Relaxed structures from a DFT study of the reaction CCH2CH2CCCHCHC* → CCH2CH2C* + CCHCHC* on Ir(111) precovered with 5.8 O per nm²

They can include metastable forms and reference structures, such as a clean host or a free molecule. Learned potentials proposed many of the starting structures, and made any amorphous part.

A slab (Ir96O6), relaxed in rev-vdW-DF2 with the first 64 atoms held:
102
Lattice="10.9144 0 0 -5.4572 9.4522 0 0 0 27.5" pbc="T T F"
Ir 1.364 0.788 6
Ir 4.093 0.788 6
Ir 6.822 0.788 6
Ir 9.55 0.788 6
Ir 0 3.151 6
Ir 2.729 3.151 6
Ir 5.457 3.151 6
Ir 8.186 3.151 6
Ir -1.364 5.514 6
Ir 1.364 5.514 6
Ir 4.093 5.514 6
Ir 6.822 5.514 6
Ir -2.729 7.877 6
Ir 0 7.877 6
Ir 2.729 7.877 6
Ir 5.457 7.877 6
Ir 0 0 8.228
Ir 2.729 0 8.228
Ir 5.457 0 8.228
Ir 8.186 0 8.228
Ir -1.364 2.363 8.228
Ir 1.364 2.363 8.228
Ir 4.093 2.363 8.228
Ir 6.822 2.363 8.228
Ir -2.729 4.726 8.228
Ir 0 4.726 8.228
Ir 2.729 4.726 8.228
Ir 5.457 4.726 8.228
Ir -4.093 7.089 8.228
Ir -1.364 7.089 8.228
Ir 1.364 7.089 8.228
Ir 4.093 7.089 8.228
Ir 0 1.575 10.456
Ir 2.729 1.575 10.456
Ir 5.457 1.575 10.456
Ir 8.186 1.575 10.456
Ir -1.364 3.938 10.456
Ir 1.364 3.938 10.456
Ir 4.093 3.938 10.456
Ir 6.822 3.938 10.456
Ir -2.729 6.301 10.456
Ir 0 6.301 10.456
Ir 2.729 6.301 10.456
Ir 5.457 6.301 10.456
Ir -4.093 8.665 10.456
Ir -1.364 8.665 10.456
Ir 1.364 8.665 10.456
Ir 4.093 8.665 10.456
Ir 1.364 0.788 12.684
Ir 4.093 0.788 12.684
Ir 6.822 0.788 12.684
Ir 9.55 0.788 12.684
Ir 0 3.151 12.684
Ir 2.729 3.151 12.684
Ir 5.457 3.151 12.684
Ir 8.186 3.151 12.684
Ir -1.364 5.514 12.684
Ir 1.364 5.514 12.684
Ir 4.093 5.514 12.684
Ir 6.822 5.514 12.684
Ir -2.729 7.877 12.684
Ir 0 7.877 12.684
Ir 2.729 7.877 12.684
Ir 5.457 7.877 12.684
Ir -0.003 0.018 14.914
Ir 1.38 2.349 14.902
Ir 4.086 2.348 14.894
Ir -1.348 2.374 14.922
Ir 6.809 2.35 14.907
Ir -2.714 4.717 14.899
Ir 0 4.745 14.906
Ir 2.713 4.715 14.899
Ir 5.463 4.74 14.895
Ir -4.079 7.097 14.914
Ir -1.365 7.11 14.908
Ir 1.352 7.085 14.904
Ir 4.093 7.09 14.87
Ir -2.731 9.436 14.931
Ir 0.005 9.449 14.869
Ir 2.733 9.431 14.911
Ir 8.152 1.537 17.061
Ir 5.499 1.619 17.126
Ir 6.787 3.909 17.06
Ir 1.424 3.968 17.133
Ir 4.099 3.985 17.061
Ir -2.756 6.281 17.123
Ir 2.736 6.25 17.066
Ir 5.463 6.251 17.111
Ir 4.051 8.642 17.136
Ir 1.451 8.663 17.143
Ir -0.053 1.583 17.177
Ir 2.796 1.638 17.165
Ir -1.409 3.891 17.193
Ir 0.053 6.298 17.186
Ir -4.054 8.562 17.182
Ir -1.354 8.667 17.206
O 1.366 0.762 18.376
O 0.065 3.196 18.446
O -1.441 5.516 18.433
O 5.38 7.802 18.439
O 4.189 0.871 18.467
O 0.115 7.917 18.451
